Relaxed structures: monolayer WSSe (Se side down) on TiTe2

The learned potential PET-MAD placed the sheet on the contact. DFT then relaxed the sheet and the contact's outer planes.

The sheet on a slab of the contact (S4Se4Te12Ti6W4), relaxed in r2SCAN+rVV10:
30
Lattice="6.466 0 0 -3.233 5.5997 0 0 0 31.1749" pbc="T T F"
Te 2.155 0 7.09
Te -1.078 1.867 7.09
Te 2.155 3.733 7.09
Ti 4.311 0 8.821
Ti 1.078 1.867 8.821
Ti -2.155 3.733 8.821
Te 0 0 10.532
Te 3.233 1.867 10.532
Te 0 3.733 10.532
Te 2.155 0 13.817
Te -1.077 1.867 13.818
Te 2.157 3.732 13.817
Ti 1.081 1.866 15.533
Ti -2.154 3.733 15.535
Ti 1.077 5.596 15.529
Te 6.46 0.006 17.256
Te 3.241 1.864 17.257
Te -0.001 3.729 17.262
Se -1.013 2.047 20.909
Se 2.212 2.05 20.917
Se -2.624 4.841 20.918
Se 0.608 4.855 20.914
W 2.221 0.182 22.614
W 5.457 0.182 22.612
W 0.6 2.985 22.612
W 3.836 2.977 22.613
S -1.013 2.048 24.143
S 2.216 2.049 24.143
S -2.627 4.845 24.143
S 0.606 4.851 24.143

The sheet on a slab of the contact (S13Se13Te36Ti18W13), relaxed in r2SCAN+rVV10:
93
Lattice="-3.233 11.1994 0 -8.0825 -8.3996 0 0 0 30.7356" pbc="T T F"
Te -7.544 -6.222 7.017
Te -4.849 -3.422 7.017
Te -8.621 -2.489 7.017
Te -2.155 -0.622 7.017
Te -5.927 0.311 7.017
Te -9.699 1.244 7.017
Te -3.233 3.111 7.017
Te -7.005 4.044 7.017
Te -4.311 6.844 7.017
Ti -7.005 -4.044 8.684
Ti -4.311 -1.244 8.684
Ti -8.082 -0.311 8.684
Ti -1.617 1.556 8.684
Ti -5.388 2.489 8.684
Ti -9.16 3.422 8.684
Ti -2.694 5.289 8.684
Ti -6.466 6.222 8.684
Ti -3.772 9.022 8.684
Te -5.388 -5.6 10.33
Te -2.694 -2.8 10.33
Te -6.466 -1.867 10.33
Te 0 0 10.33
Te -3.772 0.933 10.33
Te -7.544 1.867 10.33
Te -1.078 3.733 10.33
Te -4.849 4.666 10.33
Te -2.155 7.466 10.33
Te -7.542 -6.222 13.564
Te -4.843 -3.42 13.563
Te -8.616 -2.492 13.554
Te -2.156 -0.62 13.563
Te -5.925 0.306 13.563
Te -9.696 1.243 13.562
Te -3.234 3.109 13.555
Te -7.002 4.043 13.563
Te -4.307 6.847 13.553
Ti -7.001 -4.047 15.213
Ti -4.308 -1.25 15.218
Ti -8.085 -0.326 15.212
Ti -1.621 1.558 15.214
Ti -5.387 2.481 15.213
Ti -9.159 3.416 15.219
Ti -2.693 5.284 15.201
Ti -6.454 6.217 15.211
Ti -3.773 9.016 15.211
Te -9.16 -4.654 16.871
Te -6.46 -1.87 16.881
Te -0.01 0.006 16.861
Te -3.775 0.935 16.882
Te -7.543 1.849 16.864
Te -4.837 4.662 16.872
Te -8.604 5.604 16.86
Te -2.161 7.457 16.872
Te -5.919 8.402 16.88
Se -5.907 -5.837 20.525
Se -7.519 -3.037 20.495
Se -4.289 -3.035 20.491
Se -9.124 -0.221 20.501
Se -5.899 -0.222 20.488
Se -2.656 -0.233 20.491
Se -10.735 2.569 20.524
Se -7.518 2.584 20.521
Se -4.284 2.577 20.492
Se -1.045 2.559 20.506
Se -5.909 5.374 20.503
Se -2.665 5.37 20.488
Se -4.274 8.171 20.493
W -7.52 -4.896 22.209
W -9.131 -2.095 22.192
W -5.901 -2.093 22.188
W -2.666 -2.099 22.189
W -7.509 0.707 22.203
W -4.278 0.704 22.187
W -1.048 0.698 22.207
W -9.13 3.504 22.227
W -5.895 3.509 22.205
W -2.665 3.503 22.193
W -7.519 6.307 22.206
W -4.281 6.304 22.192
W -2.662 9.1 22.206
S -5.901 -5.821 23.746
S -7.516 -3.022 23.726
S -4.285 -3.021 23.723
S -9.125 -0.234 23.73
S -5.89 -0.23 23.721
S -2.671 -0.236 23.723
S -10.752 2.563 23.745
S -7.504 2.569 23.743
S -4.276 2.567 23.724
S -1.056 2.569 23.733
S -5.895 5.377 23.731
S -2.665 5.371 23.721
S -4.286 8.167 23.725
